Relaxed structures from a DFT study of NH2 on Se's site in free-standing monolayer 2H-MoSe2

They can include metastable forms and reference structures, such as a clean host or a free molecule. Learned potentials proposed many of the starting structures, and made any amorphous part.

A slab (H2Mo36NSe71, net moment 1 μB), relaxed in HSE06:
110
Lattice="19.6876 0 0 -9.8438 17.05 0 0 0 19" pbc="T T F"
Se 0.001 1.796 7.577
Se 3.278 1.886 7.749
Se 16.411 1.887 7.749
Se 0 7.685 7.738
Se 6.553 1.9 7.816
Se 9.844 1.902 7.826
Se 13.136 1.9 7.816
Se -1.631 4.742 7.771
Se 1.631 4.742 7.77
Se 4.911 4.735 7.805
Se 8.2 4.734 7.826
Se 11.488 4.734 7.827
Se 14.777 4.735 7.805
Se -3.272 7.584 7.815
Se 3.272 7.584 7.815
Se 6.556 7.569 7.829
Se 9.844 7.566 7.831
Se 13.132 7.569 7.828
Se -4.919 10.415 7.823
Se 4.92 10.415 7.823
Se 8.201 10.4 7.825
Se 11.487 10.4 7.825
Se -1.646 10.454 7.818
Se 1.647 10.454 7.818
Se -6.558 13.24 7.809
Se 6.559 13.24 7.809
Se 9.844 13.228 7.802
Se -3.281 13.27 7.816
Se 0.001 13.282 7.819
Se 3.282 13.27 7.816
Se -8.189 16.052 7.751
Se -4.914 16.094 7.792
Se -1.639 16.114 7.818
Se 1.64 16.114 7.818
Se 4.915 16.095 7.792
Se 8.189 16.052 7.751
Mo 0 0.007 9.345
H 0 3.697 9.266
Mo -1.545 2.719 9.356
Mo 1.546 2.719 9.356
Mo 4.876 2.834 9.445
Mo 14.813 2.834 9.445
Mo -3.265 5.672 9.444
Mo 3.265 5.672 9.444
Mo 0 5.867 9.418
Mo 8.21 14.198 9.441
Mo 11.478 14.198 9.441
Mo -6.58 17.046 9.412
Mo 6.581 17.046 9.412
Mo 6.549 0.003 9.459
Mo 9.844 0.009 9.472
Mo 13.14 0.003 9.459
Mo 8.192 2.842 9.473
Mo 11.496 2.842 9.474
Mo 6.549 5.67 9.471
Mo 9.844 5.674 9.481
Mo 13.139 5.67 9.472
Mo -4.91 8.52 9.472
Mo 4.91 8.52 9.472
Mo 8.2 8.512 9.48
Mo 11.488 8.512 9.48
Mo -1.627 8.553 9.458
Mo 1.628 8.553 9.458
Mo -3.288 11.382 9.471
Mo 0 11.392 9.469
Mo 3.288 11.382 9.471
Mo 6.563 11.358 9.472
Mo 9.844 11.352 9.469
Mo 13.125 11.358 9.471
Mo -4.93 14.212 9.457
Mo -1.644 14.222 9.469
Mo 1.644 14.222 9.469
Mo 4.931 14.213 9.457
N 0 1.772 10.411
Se -1.581 4.666 11.041
Se 1.582 4.666 11.041
Se 3.183 1.882 11.069
Se 6.522 1.897 11.105
Se 9.844 1.899 11.122
Se 13.166 1.898 11.106
Se 16.506 1.882 11.069
Se 4.882 4.72 11.105
Se 8.191 4.729 11.127
Se 11.497 4.729 11.127
Se 14.806 4.72 11.105
Se -3.255 7.559 11.103
Se 3.256 7.559 11.103
Se 6.547 7.564 11.123
Se 9.844 7.567 11.131
Se 13.141 7.565 11.123
Se -4.918 10.417 11.122
Se -1.644 10.441 11.115
Se 1.644 10.441 11.116
Se 4.919 10.416 11.122
Se 8.202 10.411 11.124
Se 11.486 10.411 11.124
Se -6.574 13.268 11.107
Se -3.291 13.278 11.117
Se 0 13.281 11.121
Se 3.292 13.278 11.117
Se 6.574 13.268 11.107
Se 9.844 13.262 11.103
Se -8.242 16.134 11.054
Se -4.954 16.116 11.093
Se -1.652 16.117 11.117
Se 1.653 16.117 11.117
Se 4.955 16.116 11.093
Se 8.242 16.135 11.054
Se 0 7.642 11.15
H 0 1.781 11.423

A slab (H2Mo36NSe71, charge -1), relaxed in r2SCAN+rVV10:
110
Lattice="19.822 0 0 -9.911 17.1663 0 0 0 19" pbc="T T F"
Se 3.378 1.879 7.446
Se 1.665 4.841 7.449
Se 0 1.907 7.532
Se 6.64 1.899 7.531
Se 4.978 4.78 7.516
Se 3.313 7.659 7.532
Se 9.924 1.903 7.564
Se 13.218 1.902 7.577
Se 16.529 1.904 7.599
Se -1.655 4.712 7.598
Se 8.28 4.771 7.554
Se 11.579 4.77 7.582
Se 14.88 4.762 7.596
Se -3.299 7.602 7.602
Se -0.012 7.633 7.556
Se 6.622 7.644 7.554
Se 9.926 7.637 7.58
Se 13.225 7.628 7.597
Se -4.959 10.487 7.601
Se -1.661 10.485 7.583
Se 1.646 10.497 7.562
Se 4.959 10.501 7.564
Se 8.27 10.503 7.582
Se 11.568 10.499 7.597
Se -3.311 13.343 7.583
Se -0.006 13.346 7.573
Se -6.628 13.368 7.602
Se 3.3 13.351 7.57
Se 6.606 13.355 7.578
Se 9.912 13.366 7.596
Se -8.309 16.238 7.599
Se -4.955 16.197 7.554
Se -1.647 16.201 7.561
Se 1.651 16.206 7.57
Se 4.95 16.208 7.575
Se 8.265 16.223 7.601
Mo 1.731 2.9 8.989
Mo 3.311 0.026 9.186
Mo 6.611 0 9.204
Mo 4.971 2.855 9.156
Mo 8.265 2.859 9.208
Mo 11.563 2.855 9.231
Mo 14.854 2.853 9.245
Mo 0.025 5.71 9.189
Mo 3.308 5.736 9.156
Mo 6.617 5.726 9.194
Mo 9.918 5.722 9.228
Mo 13.224 5.717 9.25
Mo -1.644 8.577 9.238
Mo 1.655 8.582 9.205
Mo 4.957 8.587 9.209
Mo 8.264 8.588 9.228
Mo 11.569 8.586 9.248
Mo -3.303 11.443 9.247
Mo -0.002 11.44 9.23
Mo 3.3 11.442 9.223
Mo 6.604 11.446 9.232
Mo -4.955 14.313 9.237
Mo -1.654 14.302 9.23
Mo 1.646 14.3 9.228
Mo 4.947 14.301 9.233
Mo 8.248 14.297 9.246
Mo -0.002 17.162 9.222
Mo 3.297 17.158 9.233
Mo 6.587 17.153 9.241
Mo 19.77 0.079 9.275
Mo 18.208 2.778 9.273
Mo 16.534 5.687 9.26
Mo -4.948 8.575 9.256
Mo -6.609 11.454 9.256
Mo 9.912 11.454 9.25
Mo 11.541 14.335 9.26
N -0.401 1.679 10.715
Se 3.243 1.948 10.791
Se 1.659 4.689 10.789
Se 4.945 4.761 10.816
Se 6.59 1.914 10.851
Se 9.9 1.904 10.878
Se 13.199 1.896 10.896
Se 16.491 1.893 10.901
Se -1.584 4.719 10.891
Se 8.25 4.766 10.866
Se 11.559 4.762 10.892
Se 14.873 4.754 10.911
Se -3.283 7.609 10.903
Se 0.022 7.601 10.864
Se 3.302 7.607 10.852
Se 6.601 7.62 10.866
Se 9.907 7.626 10.891
Se 13.219 7.625 10.908
Se -4.952 10.492 10.908
Se -1.644 10.484 10.897
Se 1.653 10.475 10.876
Se 4.949 10.48 10.878
Se 8.253 10.489 10.892
Se 11.562 10.495 10.908
Se -0.004 13.348 10.886
Se 3.294 13.342 10.885
Se 6.591 13.343 10.897
Se -6.613 13.379 10.903
Se -3.304 13.359 10.896
Se 9.904 13.363 10.912
Se -4.966 16.243 10.863
Se -1.662 16.219 10.875
Se 1.641 16.207 10.884
Se 4.939 16.202 10.896
Se 8.235 16.196 10.902
Se -8.265 16.296 10.89
H 0.433 2.163 11.023
H 18.913 1.391 11.554

A slab (H2Mo36NSe71, charge -1, net moment 2 μB), relaxed in r2SCAN+rVV10:
110
Lattice="19.822 0 0 -9.911 17.1663 0 0 0 19" pbc="T T F"
Se 3.377 1.88 7.504
Se 1.662 4.851 7.503
Se 0.022 1.923 7.594
Se 6.637 1.901 7.588
Se 9.921 1.908 7.613
Se 13.217 1.91 7.623
Se 16.522 1.911 7.63
Se -1.663 4.729 7.631
Se 4.973 4.781 7.578
Se 8.275 4.775 7.604
Se 11.573 4.774 7.626
Se 14.871 4.77 7.636
Se -3.305 7.615 7.642
Se -0.014 7.635 7.613
Se 6.618 7.644 7.604
Se 9.923 7.639 7.626
Se 13.22 7.633 7.639
Se 3.311 7.663 7.588
Se -4.96 10.491 7.643
Se -1.662 10.49 7.63
Se 1.645 10.498 7.614
Se 4.958 10.504 7.613
Se 8.266 10.501 7.626
Se 11.566 10.497 7.639
Se -3.312 13.347 7.63
Se -6.624 13.362 7.642
Se -0.006 13.351 7.622
Se 3.299 13.355 7.618
Se 6.608 13.356 7.623
Se 9.912 13.359 7.636
Se -8.301 16.227 7.631
Se -4.961 16.203 7.613
Se -1.651 16.207 7.614
Se 1.65 16.212 7.618
Se 4.95 16.212 7.618
Se 8.261 16.218 7.63
Mo 1.762 2.929 9.075
Mo 3.288 0.018 9.246
Mo 4.968 2.855 9.217
Mo 0.005 5.705 9.246
Mo 3.302 5.74 9.217
Mo 6.614 5.729 9.247
Mo 6.606 0.005 9.258
Mo 9.908 0.001 9.27
Mo 13.211 -0.001 9.275
Mo 19.787 0.045 9.291
Mo 18.19 2.813 9.291
Mo 8.264 2.865 9.259
Mo 11.563 2.862 9.276
Mo 14.863 2.862 9.285
Mo -3.293 5.7 9.295
Mo 9.913 5.726 9.274
Mo 13.219 5.723 9.29
Mo -4.953 8.58 9.297
Mo -1.651 8.581 9.283
Mo 1.653 8.584 9.258
Mo 4.959 8.59 9.259
Mo 8.261 8.588 9.274
Mo 11.567 8.588 9.291
Mo -3.306 11.445 9.291
Mo -0.004 11.444 9.278
Mo 3.301 11.446 9.27
Mo 6.605 11.448 9.276
Mo -6.611 11.452 9.297
Mo 9.911 11.451 9.29
Mo -4.959 14.312 9.283
Mo -1.657 14.306 9.278
Mo 1.648 14.306 9.274
Mo 4.95 14.307 9.275
Mo 8.255 14.306 9.285
Mo 11.546 14.33 9.295
Mo 6.597 17.163 9.275
N -0.314 1.728 10.646
Se 3.267 1.937 10.857
Se 6.596 1.918 10.903
Se 9.904 1.91 10.924
Se 13.205 1.904 10.934
Se 16.504 1.9 10.935
Se -1.61 4.725 10.93
Se 1.657 4.728 10.857
Se 4.946 4.766 10.873
Se 8.25 4.771 10.915
Se 11.558 4.767 10.935
Se 14.869 4.764 10.947
Se -3.292 7.616 10.944
Se 0.012 7.609 10.912
Se 3.305 7.619 10.903
Se 6.602 7.625 10.915
Se 9.907 7.63 10.934
Se 13.214 7.629 10.948
Se -4.955 10.494 10.949
Se -1.649 10.488 10.94
Se 1.652 10.482 10.923
Se 4.952 10.488 10.924
Se 8.253 10.491 10.935
Se 11.56 10.495 10.948
Se 3.298 13.35 10.928
Se 6.597 13.349 10.934
Se -6.616 13.373 10.944
Se -3.307 13.36 10.94
Se -0.002 13.353 10.931
Se 9.905 13.361 10.947
Se -4.97 16.238 10.913
Se -1.661 16.221 10.923
Se 1.645 16.213 10.928
Se 4.948 16.211 10.932
Se 8.243 16.208 10.935
Se -8.279 16.275 10.93
H 0.519 2.209 10.982
H -0.799 1.448 11.497

A slab (H2Mo36NSe71, charge -1), relaxed in r2SCAN+rVV10:
110
Lattice="19.822 0 0 -9.911 17.1663 0 0 0 19" pbc="T T F"
Se 0.009 1.899 7.211
Se 3.291 1.895 7.388
Se 6.638 1.891 7.367
Se 9.924 1.903 7.417
Se 13.222 1.907 7.419
Se 16.52 1.907 7.375
Se -1.651 4.761 7.376
Se 1.659 4.755 7.382
Se 4.964 4.795 7.357
Se 8.267 4.769 7.409
Se 11.57 4.766 7.425
Se 14.869 4.767 7.415
Se -3.302 7.624 7.427
Se 0.002 7.634 7.406
Se 3.303 7.628 7.41
Se 6.611 7.64 7.412
Se 9.915 7.632 7.428
Se 13.219 7.63 7.434
Se -4.955 10.493 7.44
Se -1.655 10.495 7.434
Se 1.651 10.493 7.428
Se 4.955 10.492 7.425
Se 8.259 10.491 7.427
Se 11.566 10.493 7.435
Se 3.302 13.349 7.426
Se 9.909 13.347 7.41
Se -6.605 13.359 7.431
Se -3.313 13.363 7.444
Se -0.003 13.351 7.434
Se 6.609 13.351 7.419
Se -8.242 16.22 7.406
Se -4.975 16.226 7.44
Se -1.654 16.207 7.427
Se 1.652 16.208 7.424
Se 4.949 16.205 7.401
Se 8.262 16.203 7.373
Mo 4.968 2.867 8.943
Mo 16.529 0.001 9.034
Mo -0.011 0.081 8.983
Mo -1.571 2.808 8.98
Mo 1.568 2.789 9.004
Mo 0 5.704 9.036
Mo 3.308 5.699 9.042
Mo 3.264 0.045 9.115
Mo 6.606 0.018 9.07
Mo 9.914 0 9.079
Mo 8.258 2.856 9.057
Mo 11.572 2.857 9.079
Mo 14.893 2.857 9.062
Mo -3.287 5.696 9.064
Mo 6.601 5.723 9.05
Mo 9.914 5.72 9.076
Mo 13.224 5.716 9.083
Mo -4.95 8.577 9.09
Mo -1.646 8.575 9.078
Mo 1.653 8.575 9.072
Mo 4.953 8.578 9.073
Mo 8.257 8.583 9.081
Mo 11.564 8.583 9.089
Mo -3.305 11.447 9.095
Mo 0.002 11.443 9.089
Mo 3.305 11.443 9.084
Mo 6.608 11.448 9.081
Mo 9.906 11.45 9.083
Mo -6.61 11.452 9.093
Mo -4.971 14.319 9.096
Mo -1.65 14.308 9.093
Mo 1.655 14.305 9.085
Mo 4.96 14.309 9.072
Mo 8.268 14.322 9.061
Mo 11.542 14.311 9.062
Mo 3.314 17.165 9.072
N -0.009 1.894 10.03
Se 6.545 1.934 10.697
Se 9.902 1.91 10.73
Se 13.241 1.906 10.726
Se 16.605 1.905 10.684
Se -1.605 4.684 10.687
Se 1.621 4.7 10.677
Se 4.937 4.709 10.683
Se 8.244 4.761 10.713
Se 11.565 4.763 10.736
Se 14.889 4.752 10.728
Se -3.287 7.6 10.732
Se 0.007 7.596 10.717
Se 3.301 7.593 10.717
Se 6.597 7.612 10.728
Se 9.907 7.623 10.739
Se 13.219 7.622 10.744
Se -4.956 10.49 10.748
Se -1.649 10.48 10.742
Se 1.656 10.478 10.738
Se 4.957 10.483 10.736
Se 8.256 10.491 10.739
Se 11.558 10.495 10.743
Se -6.632 13.375 10.742
Se -3.311 13.363 10.748
Se 0.005 13.352 10.747
Se 3.313 13.354 10.737
Se 6.62 13.37 10.727
Se 9.9 13.367 10.733
Se -4.966 16.245 10.741
Se -1.66 16.23 10.735
Se 1.66 16.218 10.735
Se 4.981 16.225 10.716
Se -8.338 16.258 10.706
Se 8.295 16.28 10.688
Se 3.03 1.872 10.898
H 0.023 1.867 11.052
H 1.807 1.345 11.789

A slab (H2Mo36NSe71, charge -1), relaxed in r2SCAN+rVV10:
110
Lattice="19.822 0 0 -9.911 17.1663 0 0 0 19" pbc="T T F"
Se 0.001 1.782 7.557
Se 3.302 1.894 7.741
Se 16.522 1.894 7.741
Se 0.001 7.765 7.681
Se -8.239 16.147 7.746
Se 8.241 16.147 7.746
Se 6.593 1.915 7.821
Se 9.912 1.916 7.83
Se 13.231 1.915 7.82
Se -1.599 4.77 7.79
Se 1.601 4.77 7.79
Se 4.929 4.765 7.806
Se 8.252 4.763 7.831
Se 11.572 4.763 7.83
Se 14.895 4.765 7.806
Se -3.274 7.628 7.819
Se 3.276 7.628 7.819
Se 6.589 7.614 7.833
Se 9.912 7.611 7.835
Se 13.235 7.614 7.833
Se -4.942 10.479 7.826
Se -1.65 10.528 7.823
Se 1.652 10.528 7.822
Se 4.944 10.479 7.826
Se 8.254 10.462 7.829
Se 11.57 10.462 7.829
Se -6.597 13.322 7.812
Se 6.6 13.322 7.812
Se 9.912 13.308 7.801
Se -3.299 13.363 7.817
Se 0.001 13.38 7.819
Se 3.301 13.362 7.817
Se -4.946 16.203 7.794
Se -1.65 16.227 7.821
Se 1.652 16.227 7.821
Se 4.948 16.203 7.793
H 0 3.673 9.279
Mo 9.912 17.152 9.343
Mo -1.543 2.706 9.356
Mo 1.545 2.706 9.356
Mo 0.001 6.01 9.423
Mo 8.266 14.285 9.447
Mo 11.558 14.285 9.447
Mo -6.627 17.159 9.416
Mo 6.629 17.159 9.416
Mo 6.594 0.005 9.468
Mo 9.912 0.012 9.482
Mo 13.23 0.005 9.468
Mo 14.924 2.85 9.453
Mo 4.9 2.85 9.453
Mo 8.248 2.86 9.484
Mo 11.576 2.86 9.484
Mo -3.266 5.695 9.451
Mo 3.268 5.695 9.452
Mo 6.586 5.703 9.481
Mo 9.912 5.709 9.491
Mo 13.238 5.703 9.481
Mo -4.928 8.574 9.48
Mo -1.592 8.609 9.465
Mo 1.594 8.61 9.465
Mo 4.93 8.573 9.48
Mo 8.253 8.56 9.489
Mo 11.571 8.56 9.489
Mo 6.603 11.429 9.48
Mo 9.912 11.422 9.478
Mo 13.221 11.429 9.48
Mo -3.305 11.466 9.48
Mo 0.001 11.484 9.478
Mo 3.307 11.466 9.48
Mo -4.96 14.308 9.466
Mo -1.653 14.323 9.479
Mo 1.656 14.323 9.479
Mo 4.962 14.308 9.465
N 0.001 1.749 10.428
Se -1.551 4.687 11.03
Se 1.553 4.687 11.031
Se 3.196 1.89 11.085
Se 6.561 1.912 11.12
Se 9.912 1.913 11.14
Se 13.263 1.912 11.12
Se 16.628 1.89 11.085
Se 4.899 4.75 11.122
Se 14.925 4.75 11.121
Se 8.242 4.76 11.143
Se 11.582 4.76 11.142
Se -3.257 7.603 11.115
Se 3.259 7.603 11.115
Se 6.58 7.61 11.136
Se 9.912 7.613 11.146
Se 13.244 7.61 11.136
Se -4.941 10.481 11.137
Se -1.648 10.514 11.129
Se 1.65 10.514 11.129
Se 4.943 10.481 11.137
Se 8.255 10.474 11.138
Se 11.569 10.474 11.138
Se 9.912 13.344 11.116
Se -6.615 13.352 11.12
Se -3.311 13.371 11.134
Se 0.001 13.379 11.14
Se 3.313 13.371 11.134
Se 6.617 13.352 11.12
Se -8.297 16.236 11.064
Se -4.991 16.226 11.106
Se -1.663 16.23 11.133
Se 1.665 16.23 11.133
Se 4.993 16.226 11.105
Se 8.299 16.236 11.064
Se 0.001 7.716 11.222
H 0.002 1.746 11.443

A slab (H2Mo36NSe71, charge -1), relaxed in HSE06:
110
Lattice="19.6876 0 0 -9.8438 17.05 0 0 0 19" pbc="T T F"
Se -0.001 1.894 7.549
Se 3.363 1.858 7.455
Se 6.597 1.885 7.539
Se 4.943 4.748 7.524
Se 1.649 4.822 7.458
Se 3.29 7.611 7.539
Se 9.857 1.89 7.571
Se 13.129 1.891 7.586
Se 16.416 1.891 7.608
Se -1.646 4.679 7.612
Se 8.224 4.74 7.561
Se 11.501 4.738 7.589
Se 14.778 4.731 7.605
Se -3.278 7.552 7.612
Se -0.014 7.584 7.567
Se 6.576 7.594 7.562
Se 9.858 7.586 7.587
Se 13.135 7.578 7.606
Se -4.926 10.417 7.61
Se -1.651 10.415 7.593
Se 1.633 10.428 7.571
Se 4.925 10.432 7.572
Se 8.213 10.432 7.59
Se 11.489 10.428 7.606
Se -6.583 13.277 7.612
Se -3.289 13.253 7.593
Se -0.007 13.256 7.581
Se 3.276 13.261 7.578
Se 6.562 13.266 7.586
Se 9.846 13.275 7.605
Se -8.255 16.128 7.612
Se -4.921 16.086 7.565
Se -1.636 16.091 7.57
Se 1.639 16.097 7.578
Se 4.914 16.098 7.583
Se 8.206 16.113 7.609
Mo 1.729 2.888 8.986
Mo 3.289 0.019 9.192
Mo 6.567 0.001 9.206
Mo 4.942 2.836 9.157
Mo 8.21 2.84 9.209
Mo 11.484 2.837 9.232
Mo 14.753 2.836 9.247
Mo 0.018 5.678 9.194
Mo 3.286 5.702 9.157
Mo 6.572 5.688 9.194
Mo 9.85 5.684 9.228
Mo -1.635 8.52 9.241
Mo 1.644 8.526 9.207
Mo 4.924 8.531 9.209
Mo 8.207 8.53 9.228
Mo 11.489 8.528 9.25
Mo -0.003 11.364 9.232
Mo 3.277 11.366 9.223
Mo 6.559 11.369 9.232
Mo -4.922 14.215 9.241
Mo -1.643 14.206 9.232
Mo 1.634 14.204 9.229
Mo 4.912 14.205 9.234
Mo 8.192 14.201 9.248
Mo -0.002 17.047 9.223
Mo 3.273 17.043 9.233
Mo 6.539 17.036 9.244
Mo 19.63 0.068 9.28
Mo 18.075 2.76 9.28
Mo 13.133 5.68 9.251
Mo 16.419 5.652 9.263
Mo -4.916 8.518 9.258
Mo -6.565 11.376 9.258
Mo -3.281 11.366 9.25
Mo 9.845 11.376 9.251
Mo 11.464 14.236 9.263
N -0.406 1.662 10.704
Se 3.227 1.938 10.784
Se 6.546 1.903 10.844
Se 1.652 4.663 10.782
Se 4.911 4.729 10.809
Se 3.281 7.557 10.845
Se 9.833 1.893 10.871
Se 13.109 1.884 10.888
Se 16.371 1.879 10.898
Se -1.577 4.693 10.886
Se 8.193 4.734 10.859
Se 11.479 4.73 10.885
Se 14.769 4.724 10.907
Se -3.263 7.56 10.9
Se 0.021 7.554 10.861
Se 6.556 7.569 10.859
Se 9.838 7.574 10.884
Se 13.127 7.574 10.902
Se -4.919 10.421 10.903
Se -1.633 10.414 10.892
Se 1.642 10.407 10.87
Se 4.915 10.41 10.872
Se 8.196 10.418 10.886
Se 11.482 10.423 10.902
Se -6.568 13.287 10.899
Se -3.281 13.27 10.892
Se -0.003 13.259 10.881
Se 3.271 13.253 10.879
Se 6.546 13.252 10.889
Se 9.836 13.271 10.907
Se -4.93 16.132 10.86
Se -1.65 16.11 10.87
Se 1.629 16.098 10.878
Se 4.902 16.091 10.891
Se 8.173 16.082 10.899
Se -8.207 16.182 10.884
H 0.43 2.143 11.002
H 18.784 1.375 11.545

A slab (H2Mo36NSe71, charge -2, net moment 1 μB), relaxed in r2SCAN+rVV10:
110
Lattice="19.822 0 0 -9.911 17.1663 0 0 0 19" pbc="T T F"
Se 3.375 1.881 7.444
Se 1.664 4.836 7.448
Se -0.001 1.907 7.521
Se 6.637 1.899 7.534
Se 4.976 4.778 7.519
Se 3.313 7.656 7.534
Se 9.922 1.903 7.569
Se 13.219 1.903 7.58
Se 16.53 1.905 7.6
Se -1.655 4.711 7.599
Se 8.279 4.771 7.558
Se 11.578 4.77 7.587
Se 14.879 4.761 7.6
Se -3.3 7.601 7.605
Se -0.013 7.63 7.559
Se 6.62 7.643 7.559
Se 9.924 7.636 7.586
Se 13.226 7.628 7.603
Se -4.96 10.485 7.606
Se -1.662 10.483 7.588
Se 1.644 10.495 7.566
Se 4.958 10.498 7.57
Se 8.27 10.502 7.588
Se 11.568 10.499 7.604
Se -3.313 13.343 7.588
Se -0.008 13.344 7.577
Se -6.629 13.368 7.606
Se 3.3 13.35 7.576
Se 6.607 13.355 7.582
Se 9.913 13.365 7.6
Se -8.311 16.239 7.6
Se -4.957 16.196 7.556
Se -1.648 16.201 7.565
Se 1.65 16.207 7.576
Se 4.951 16.207 7.579
Se 8.265 16.223 7.603
Mo 1.724 2.894 8.988
Mo 3.31 0.033 9.183
Mo 6.606 0.002 9.204
Mo 4.966 2.853 9.156
Mo 8.261 2.86 9.21
Mo 11.564 2.854 9.234
Mo 14.854 2.852 9.246
Mo 0.028 5.705 9.187
Mo 3.303 5.732 9.156
Mo 6.615 5.724 9.196
Mo 9.915 5.721 9.231
Mo -1.647 8.572 9.24
Mo 1.657 8.577 9.206
Mo 4.955 8.581 9.211
Mo 8.261 8.586 9.231
Mo -0.004 11.438 9.232
Mo 3.299 11.439 9.225
Mo 6.602 11.446 9.235
Mo -4.958 14.313 9.238
Mo -1.656 14.302 9.232
Mo 1.645 14.298 9.23
Mo 4.949 14.3 9.235
Mo 8.249 14.296 9.247
Mo -0.004 17.162 9.224
Mo 3.298 17.161 9.235
Mo 6.589 17.157 9.242
Mo -0.051 0.091 9.271
Mo 18.218 2.773 9.271
Mo 13.224 5.716 9.252
Mo 16.535 5.689 9.261
Mo -4.946 8.574 9.259
Mo 11.568 8.583 9.252
Mo -3.304 11.443 9.25
Mo -6.608 11.455 9.259
Mo 9.912 11.455 9.253
Mo 11.541 14.336 9.261
N -0.397 1.681 10.717
Se 3.24 1.948 10.791
Se 6.585 1.915 10.85
Se 1.656 4.683 10.789
Se 4.942 4.758 10.815
Se 9.898 1.904 10.877
Se 13.201 1.896 10.896
Se 16.495 1.896 10.899
Se -1.583 4.716 10.888
Se 8.248 4.765 10.867
Se 11.558 4.761 10.892
Se 14.874 4.753 10.91
Se -3.283 7.608 10.905
Se 0.022 7.596 10.862
Se 3.301 7.602 10.852
Se 6.599 7.618 10.867
Se 9.905 7.624 10.891
Se 13.22 7.624 10.908
Se -4.952 10.49 10.908
Se -1.644 10.481 10.896
Se 1.652 10.473 10.876
Se 4.947 10.476 10.878
Se 8.253 10.489 10.892
Se 11.562 10.495 10.908
Se -0.005 13.346 10.886
Se 3.295 13.342 10.884
Se 6.592 13.343 10.897
Se -6.614 13.38 10.902
Se -3.306 13.361 10.896
Se 9.904 13.364 10.912
Se -4.971 16.245 10.861
Se -1.665 16.219 10.874
Se 1.64 16.207 10.883
Se 4.94 16.202 10.895
Se 8.24 16.199 10.898
Se -8.267 16.301 10.885
H 0.439 2.163 11.022
H 18.919 1.388 11.556

A slab (H2Mo36NSe71, charge -2, net moment 3 μB), relaxed in r2SCAN+rVV10:
110
Lattice="19.822 0 0 -9.911 17.1663 0 0 0 19" pbc="T T F"
Se 3.38 1.88 7.504
Se 1.664 4.853 7.504
Se 0.021 1.922 7.598
Se 6.639 1.901 7.593
Se 9.922 1.907 7.62
Se 13.217 1.91 7.63
Se 16.52 1.911 7.635
Se -1.662 4.728 7.635
Se 4.973 4.781 7.582
Se 8.276 4.775 7.611
Se 11.573 4.774 7.634
Se 14.871 4.77 7.643
Se -3.306 7.615 7.649
Se -0.014 7.635 7.618
Se 6.618 7.645 7.611
Se 9.922 7.639 7.633
Se 13.221 7.633 7.646
Se 3.312 7.664 7.593
Se -4.96 10.49 7.65
Se -1.662 10.49 7.637
Se 1.645 10.499 7.62
Se 4.958 10.504 7.62
Se 8.267 10.501 7.634
Se 11.567 10.498 7.646
Se -3.312 13.347 7.637
Se -6.623 13.362 7.649
Se -0.007 13.351 7.629
Se 3.3 13.354 7.625
Se 6.608 13.357 7.63
Se 9.912 13.358 7.643
Se -8.301 16.228 7.635
Se -4.961 16.202 7.618
Se -1.65 16.206 7.62
Se 1.65 16.212 7.625
Se 4.95 16.212 7.625
Se 8.26 16.217 7.635
Mo 1.765 2.929 9.072
Mo 3.289 0.02 9.246
Mo 4.967 2.855 9.218
Mo 0.007 5.704 9.246
Mo 3.302 5.739 9.218
Mo 6.606 0.004 9.261
Mo 9.908 0.001 9.275
Mo 13.211 -0.001 9.28
Mo 19.787 0.045 9.293
Mo 18.19 2.812 9.292
Mo 8.265 2.865 9.263
Mo 11.563 2.862 9.281
Mo 14.862 2.861 9.289
Mo -3.291 5.698 9.3
Mo 6.614 5.729 9.251
Mo 9.913 5.725 9.279
Mo 13.219 5.724 9.295
Mo -4.953 8.581 9.302
Mo -1.65 8.58 9.287
Mo 1.652 8.584 9.261
Mo 4.959 8.59 9.263
Mo 8.26 8.588 9.279
Mo 11.567 8.588 9.296
Mo -3.307 11.445 9.296
Mo -0.004 11.443 9.282
Mo 3.3 11.446 9.275
Mo 6.606 11.448 9.281
Mo -6.61 11.451 9.302
Mo 9.912 11.451 9.295
Mo -8.276 14.332 9.3
Mo -4.96 14.312 9.287
Mo -1.657 14.307 9.282
Mo 1.648 14.306 9.279
Mo 4.95 14.306 9.28
Mo 8.255 14.305 9.289
Mo 6.598 17.164 9.279
N -0.314 1.729 10.645
Se 3.267 1.937 10.858
Se 6.594 1.919 10.903
Se 9.903 1.909 10.926
Se 13.206 1.904 10.936
Se 16.506 1.901 10.937
Se -1.607 4.723 10.93
Se 1.657 4.726 10.858
Se 4.946 4.765 10.872
Se 8.25 4.77 10.917
Se 11.558 4.767 10.937
Se 14.87 4.763 10.949
Se -3.292 7.616 10.946
Se 0.013 7.606 10.913
Se 3.305 7.617 10.903
Se 6.602 7.625 10.917
Se 9.906 7.63 10.937
Se -1.648 10.487 10.942
Se 1.652 10.482 10.925
Se 4.951 10.487 10.926
Se 8.254 10.491 10.937
Se 3.298 13.349 10.931
Se 6.598 13.35 10.936
Se -6.615 13.373 10.946
Se -3.307 13.361 10.942
Se -0.003 13.353 10.933
Se 9.905 13.361 10.949
Se -4.972 16.239 10.913
Se -1.662 16.221 10.925
Se 1.645 16.213 10.931
Se 4.948 16.211 10.934
Se 8.245 16.209 10.937
Se -8.278 16.278 10.93
H 0.522 2.21 10.975
Se 13.215 7.629 10.952
Se -4.955 10.494 10.952
Se 11.56 10.495 10.951
H -0.798 1.45 11.496
